Relaxed surfaces of Gd6WO12 (R-3)

Miller indices refer to the conventional cell with roughly a = 9.9 Å, c = 9.5 Å. A slab's termination, or an adsorbate's site, needn't be the most stable one. Unless it was free, the lattice is the bulk crystal's, which may come from another functional.

A (0001) slab with CO added as an adsorbate (1 C, 18 Gd, 37 O and 3 W atoms), relaxed in r2SCAN with the first 19 atoms held:
59
Lattice="9.8962 0 0 4.9481 8.5703 0 0 0 23.7917" pbc="T T F"
O 8.275 0.384 6.587
O 1.135 1.214 6.593
O 5.428 6.984 6.592
O 8.663 4.154 6.873
O 11.861 5.438 6.878
O 9.158 7.56 6.885
Gd 10.736 3.575 7.335
Gd 7.605 6.066 7.345
Gd 11.343 7.527 7.347
W 9.89 0.005 7.436
Gd 3.375 0.929 7.746
Gd 7.399 2.473 7.75
Gd 4.059 5.171 7.747
O 5.703 1.022 8.047
O 2.964 3.123 8.047
O 6.165 4.442 8.055
O 9.413 1.587 8.639
O 13.686 7.356 8.623
O 6.564 8.187 8.636
O 10.489 4.21 9.581
O 8.279 5.957 9.592
O 10.897 6.997 9.595
O 3.639 1.191 9.968
O 7.041 2.571 9.973
O 4.153 4.816 9.969
Gd 5.76 0.724 10.411
Gd 2.665 3.227 10.414
Gd 6.399 4.648 10.419
W 9.888 5.722 10.651
Gd 9.075 2.142 10.876
Gd 13.381 6.787 10.868
Gd 7.22 8.207 10.881
O 7.789 0.292 11.317
O 1.298 1.668 11.327
O 5.731 6.619 11.324
O 8.88 4.431 11.694
O 11.502 5.474 11.696
O 9.292 7.209 11.716
O 5.414 1.281 12.655
O 3.316 3.253 12.657
O 6.092 4.079 12.667
O 9.127 1.834 13.247
O 13.611 6.991 13.236
O 6.921 8.308 13.256
Gd 7.429 0.387 13.537
Gd 1.56 1.933 13.548
Gd 5.819 6.263 13.544
W 4.94 2.863 13.853
Gd 8.431 3.899 13.935
Gd 12.177 5.36 13.94
Gd 9.032 7.867 14.009
O 10.618 3.873 14.411
O 7.908 5.98 14.433
O 11.119 7.274 14.428
O 3.791 1.669 14.702
O 6.554 2.48 14.706
O 4.458 4.458 14.698
C 9.08 7.483 16.725
O 9.222 7.053 17.756

A (0001) slab with CO added as an adsorbate (1 C, 18 Gd, 37 O and 3 W atoms), relaxed in r2SCAN with the first 19 atoms held:
59
Lattice="9.8962 0 0 4.9481 8.5703 0 0 0 23.7917" pbc="T T F"
O 8.275 0.384 6.587
O 1.135 1.214 6.593
O 5.428 6.984 6.592
O 8.663 4.154 6.873
O 11.861 5.438 6.878
O 9.158 7.56 6.885
Gd 10.736 3.575 7.335
Gd 7.605 6.066 7.345
Gd 11.343 7.527 7.347
W 9.89 0.005 7.436
Gd 3.375 0.929 7.746
Gd 7.399 2.473 7.75
Gd 4.059 5.171 7.747
O 5.703 1.022 8.047
O 2.964 3.123 8.047
O 6.165 4.442 8.055
O 9.413 1.587 8.639
O 13.686 7.356 8.623
O 6.564 8.187 8.636
O 10.49 4.212 9.584
O 8.284 5.955 9.592
O 10.901 6.996 9.595
O 3.642 1.193 9.968
O 7.041 2.572 9.974
O 4.152 4.816 9.971
Gd 5.762 0.723 10.413
Gd 2.668 3.222 10.422
Gd 6.397 4.648 10.421
W 9.891 5.718 10.645
Gd 9.075 2.145 10.879
Gd 13.383 6.789 10.869
Gd 7.215 8.213 10.877
O 7.793 0.294 11.32
O 1.293 1.667 11.32
O 5.731 6.619 11.322
O 8.883 4.441 11.698
O 11.504 5.475 11.7
O 9.297 7.221 11.711
O 5.419 1.28 12.655
O 3.322 3.24 12.667
O 6.099 4.085 12.673
O 9.126 1.851 13.244
O 13.616 6.995 13.239
O 6.93 8.308 13.236
Gd 7.435 0.395 13.542
Gd 5.825 6.27 13.543
Gd 1.548 1.923 13.569
W 4.941 2.861 13.858
Gd 8.426 3.913 13.939
Gd 12.177 5.371 13.942
Gd 9.047 7.861 13.958
O 10.62 3.882 14.43
O 7.918 6 14.424
O 11.121 7.282 14.42
O 3.818 1.647 14.717
O 6.563 2.486 14.704
O 4.455 4.453 14.704
C 1.088 1.718 16.343
O 10.911 2.005 17.428

A (0001) slab with H2O added as an adsorbate (18 Gd, 2 H, 37 O and 3 W atoms), relaxed in r2SCAN with the first 19 atoms held:
60
Lattice="9.8962 0 0 4.9481 8.5703 0 0 0 23.7917" pbc="T T F"
O 8.275 0.384 6.587
O 1.135 1.214 6.593
O 5.428 6.984 6.592
O 8.663 4.154 6.873
O 11.861 5.438 6.878
O 9.158 7.56 6.885
Gd 10.736 3.575 7.335
Gd 7.605 6.066 7.345
Gd 11.343 7.527 7.347
W 9.89 0.005 7.436
Gd 3.375 0.929 7.746
Gd 7.399 2.473 7.75
Gd 4.059 5.171 7.747
O 5.703 1.022 8.047
O 2.964 3.123 8.047
O 6.165 4.442 8.055
O 9.413 1.587 8.639
O 13.686 7.356 8.623
O 6.564 8.187 8.636
O 10.487 4.215 9.583
O 8.278 5.964 9.594
O 10.9 6.995 9.598
O 3.643 1.191 9.972
O 7.037 2.576 9.974
O 4.15 4.813 9.97
Gd 5.767 0.722 10.421
Gd 2.67 3.218 10.419
Gd 6.394 4.65 10.424
W 9.888 5.716 10.645
Gd 9.07 2.145 10.874
Gd 13.371 6.786 10.869
Gd 7.212 8.206 10.875
O 7.807 0.294 11.303
O 1.295 1.666 11.325
O 5.726 6.618 11.33
O 8.87 4.448 11.695
O 11.487 5.474 11.707
O 9.296 7.23 11.713
O 5.438 1.279 12.672
O 3.301 3.244 12.669
O 6.077 4.077 12.672
O 9.121 1.86 13.224
O 13.585 6.973 13.22
O 6.916 8.307 13.25
Gd 7.478 0.393 13.565
Gd 1.551 1.924 13.551
Gd 5.806 6.27 13.553
W 4.944 2.857 13.863
Gd 8.433 3.915 13.945
Gd 12.181 5.333 13.946
Gd 9.04 7.855 13.948
O 10.614 3.865 14.418
O 7.908 5.998 14.409
O 11.101 7.25 14.521
O 3.805 1.64 14.702
O 6.549 2.514 14.736
O 4.441 4.448 14.704
H 12.018 7.935 15.805
O 12.784 8.528 16.056
H 7.46 0.674 16.579

A (0001) slab with H2O added as an adsorbate (18 Gd, 2 H, 37 O and 3 W atoms), relaxed in r2SCAN with the first 19 atoms held:
60
Lattice="9.8962 0 0 4.9481 8.5703 0 0 0 23.7917" pbc="T T F"
O 8.275 0.384 6.587
O 1.135 1.214 6.593
O 5.428 6.984 6.592
O 8.663 4.154 6.873
O 11.861 5.438 6.878
O 9.158 7.56 6.885
Gd 10.736 3.575 7.335
Gd 7.605 6.066 7.345
Gd 11.343 7.527 7.347
W 9.89 0.005 7.436
Gd 3.375 0.929 7.746
Gd 7.399 2.473 7.75
Gd 4.059 5.171 7.747
O 5.703 1.022 8.047
O 2.964 3.123 8.047
O 6.165 4.442 8.055
O 9.413 1.587 8.639
O 13.686 7.356 8.623
O 6.564 8.187 8.636
O 10.453 4.193 9.579
O 8.28 6.001 9.595
O 10.94 6.987 9.598
O 3.668 1.2 9.992
O 7.017 2.585 9.986
O 4.152 4.799 9.986
Gd 5.793 0.717 10.464
Gd 2.667 3.198 10.47
Gd 6.38 4.665 10.47
W 9.896 5.715 10.631
Gd 9.072 2.202 10.839
Gd 7.235 8.192 10.831
Gd 13.352 6.769 10.85
O 7.856 0.297 11.347
O 1.265 1.644 11.345
O 5.713 6.645 11.394
O 8.817 4.518 11.686
O 11.482 5.383 11.679
O 9.392 7.26 11.696
O 3.268 3.208 12.743
O 6.048 4.016 12.698
O 5.52 1.192 12.763
O 9.041 2.008 13.115
O 13.469 6.849 13.149
O 7.091 8.338 13.106
Gd 7.7 0.362 13.607
Gd 1.366 1.803 13.628
Gd 5.792 6.538 13.659
W 5.03 2.831 13.924
Gd 8.387 4.007 13.937
Gd 12.319 5.066 13.86
Gd 9.092 7.972 13.869
O 10.583 3.865 14.44
O 7.913 6.107 14.412
O 3.87 1.602 14.739
O 6.619 2.51 14.802
O 4.477 4.396 14.78
O 11.21 7.261 14.783
O 0.011 0.013 14.876
H 11.122 7.174 15.737
H 9.901 0.025 15.836

A (0001) slab (18 Gd, 36 O and 3 W atoms), relaxed in r2SCAN with the first 19 atoms held:
57
Lattice="9.8962 0 0 4.9481 8.5703 0 0 0 23.7917" pbc="T T F"
O 8.275 0.384 6.587
O 1.135 1.214 6.593
O 5.428 6.984 6.592
O 8.663 4.154 6.873
O 11.861 5.438 6.878
O 9.158 7.56 6.885
Gd 10.736 3.575 7.335
Gd 7.605 6.066 7.345
Gd 11.343 7.527 7.347
W 9.89 0.005 7.436
Gd 3.375 0.929 7.746
Gd 7.399 2.473 7.75
Gd 4.059 5.171 7.747
O 5.703 1.022 8.047
O 2.964 3.123 8.047
O 6.165 4.442 8.055
O 9.413 1.587 8.639
O 13.686 7.356 8.623
O 6.564 8.187 8.636
O 10.489 4.21 9.584
O 8.282 5.954 9.592
O 10.896 6.996 9.597
O 3.64 1.191 9.968
O 7.041 2.571 9.974
O 4.154 4.818 9.969
Gd 5.762 0.722 10.412
Gd 2.67 3.226 10.417
Gd 6.398 4.647 10.42
W 9.89 5.715 10.647
Gd 9.073 2.142 10.88
Gd 13.383 6.788 10.872
Gd 7.216 8.209 10.878
O 7.792 0.293 11.318
O 1.298 1.672 11.325
O 5.733 6.616 11.325
O 8.882 4.436 11.698
O 11.501 5.477 11.699
O 9.287 7.216 11.714
O 5.42 1.273 12.654
O 3.326 3.247 12.656
O 6.091 4.077 12.671
O 9.131 1.841 13.244
O 13.614 6.992 13.238
O 6.921 8.31 13.247
Gd 7.434 0.392 13.542
Gd 1.562 1.934 13.546
Gd 5.824 6.263 13.545
W 4.942 2.861 13.855
Gd 8.438 3.906 13.946
Gd 12.175 5.369 13.95
Gd 9.045 7.861 13.959
O 10.626 3.872 14.408
O 7.921 5.995 14.412
O 11.117 7.28 14.422
O 3.8 1.651 14.696
O 6.559 2.48 14.703
O 4.455 4.449 14.703
